Relaxed surfaces of Pt3SnIn2 (P6/mmm)

Miller indices refer to the conventional cell with roughly a = 5.5 Å, c = 4.6 Å. A slab's termination, or an adsorbate's site, needn't be the most stable one. Unless it was free, the lattice is the bulk crystal's, which may come from another functional.

A (0001) slab (6 In, 9 Pt and 3 Sn atoms), relaxed in r2SCAN with the first 6 atoms held:
18
Lattice="5.5619 0 0 -2.781 4.8168 0 0 0 25.8855" pbc="T T F"
In 2.781 1.606 11.788
In 0 3.211 11.788
Sn 0 0 14.097
Pt 2.781 0 14.097
Pt -1.39 2.408 14.097
Pt 1.39 2.408 14.097
In 2.781 1.606 7.062
In 0 3.211 7.062
Sn 0 0 9.349
Pt 2.781 0 9.506
Pt -1.39 2.408 9.506
Pt 1.39 2.408 9.506
In 2.781 1.606 16.401
In 0 3.211 16.401
Pt 2.781 0 18.575
Pt -1.39 2.408 18.575
Pt 1.39 2.408 18.575
Sn 0 0 18.966

A (0001) slab (12 In, 18 Pt and 6 Sn atoms), relaxed in r2SCAN with the first 16 atoms held:
36
Lattice="5.5619 0 0 0 9.6336 0 0 0 28.1947" pbc="T T F"
In 2.781 1.606 11.788
In 0 3.211 11.788
In 0 6.422 11.788
In 2.781 8.028 11.788
Sn 0 0 14.097
Pt 2.781 0 14.097
Pt 1.39 2.408 14.097
Pt 4.171 2.408 14.097
Pt 0 4.817 14.097
Sn 2.781 4.817 14.097
Pt 1.39 7.225 14.097
Pt 4.171 7.225 14.097
In 2.781 1.606 16.406
In 0 3.211 16.406
In 0 6.422 16.406
In 2.781 8.028 16.406
In 2.781 1.611 7.154
In 0 3.206 7.154
Sn 2.781 4.884 9.203
Sn 0 9.566 9.203
Pt 1.39 2.408 9.546
Pt 4.171 2.408 9.546
Pt 0 4.834 9.51
Pt 2.781 9.616 9.51
Pt 1.39 7.225 9.586
Pt 4.171 7.225 9.586
Pt 1.39 2.408 18.609
Pt 4.171 2.408 18.609
Pt 1.39 7.225 18.649
Pt 4.171 7.225 18.649
Pt 2.781 0.017 18.684
Pt 0 4.799 18.684
Sn 0 0.068 18.992
Sn 2.781 4.749 18.992
In 0 6.428 21.04
In 2.781 8.023 21.04

A (10-13) slab (14 In, 21 Pt and 7 Sn atoms), relaxed in r2SCAN with the first 15 atoms held:
42
Lattice="5.5619 0 0 2.781 15.1704 0 0 0 24.8488" pbc="T T F"
In 5.562 6.82 10.591
Pt 4.171 12.876 11.08
Pt 6.952 12.876 11.08
In 5.562 3.762 11.569
Pt 2.781 10.582 11.813
Sn 5.562 10.582 11.813
In 2.781 2.232 12.058
Pt 4.171 8.288 12.547
Pt 6.952 8.288 12.547
In 5.562 14.344 13.035
Sn 2.781 5.994 13.28
Pt 5.562 5.994 13.28
In 2.781 12.815 13.524
Pt 1.39 3.7 14.013
Pt 4.171 3.7 14.013
In 5.562 2.074 7.212
In 2.781 0.632 7.595
Pt 1.42 6.727 8.426
Pt 4.142 6.727 8.426
Sn 2.781 4.44 8.536
In 5.562 12.841 8.497
Pt 5.562 4.451 8.81
In 2.781 11.582 8.899
Pt 1.413 2.257 9.679
Pt 4.149 2.257 9.679
In 2.781 8.681 9.683
Sn 2.781 15.134 10.259
Pt 5.562 15.142 10.429
In 2.781 9.811 14.454
Pt 2.781 1.395 14.699
In 5.562 8.247 14.924
Sn 5.562 1.406 15.028
Pt 4.181 14.273 15.37
Pt 6.943 14.273 15.37
Pt 2.781 12.028 16.082
In 5.562 5.111 16.165
In 2.781 3.585 16.514
Sn 5.562 12.185 16.541
Pt 4.191 9.792 16.746
Pt 6.933 9.792 16.746
Pt 5.562 7.444 17.393
Sn 2.781 7.73 17.763

A (20-21) slab (10 In, 15 Pt and 5 Sn atoms), relaxed in r2SCAN with the first 8 atoms held:
30
Lattice="5.5619 0 0 2.781 10.417 0 0 0 23.5936" pbc="T T F"
In 5.562 7.627 10.017
In 2.781 6.885 11.441
Pt 2.781 4.095 11.797
Sn 5.562 4.095 11.797
Pt 4.171 9.303 11.797
Pt 6.952 9.303 11.797
In 2.781 1.305 12.153
In 5.562 0.563 13.576
In 5.562 9.296 7.016
Pt 5.561 6.639 7.586
Pt 4.231 1.173 7.75
In 5.56 3.572 7.728
Pt 1.33 1.175 7.752
Sn 2.78 6.97 7.816
In 2.783 2.837 9.291
Sn 2.781 9.778 9.325
Pt 4.175 5.22 9.581
Pt 6.947 5.219 9.581
Pt 5.562 10.393 9.671
Pt 2.781 8.214 13.922
Pt 1.387 2.97 14.013
Pt 4.177 2.971 14.013
In 2.779 5.352 14.303
Sn 5.562 8.829 14.269
Sn 2.782 1.22 15.778
Pt 4.232 7.015 15.842
Pt 6.893 7.017 15.844
In 5.563 4.618 15.865
Pt 5.563 1.55 16.007
In 2.781 9.311 16.578
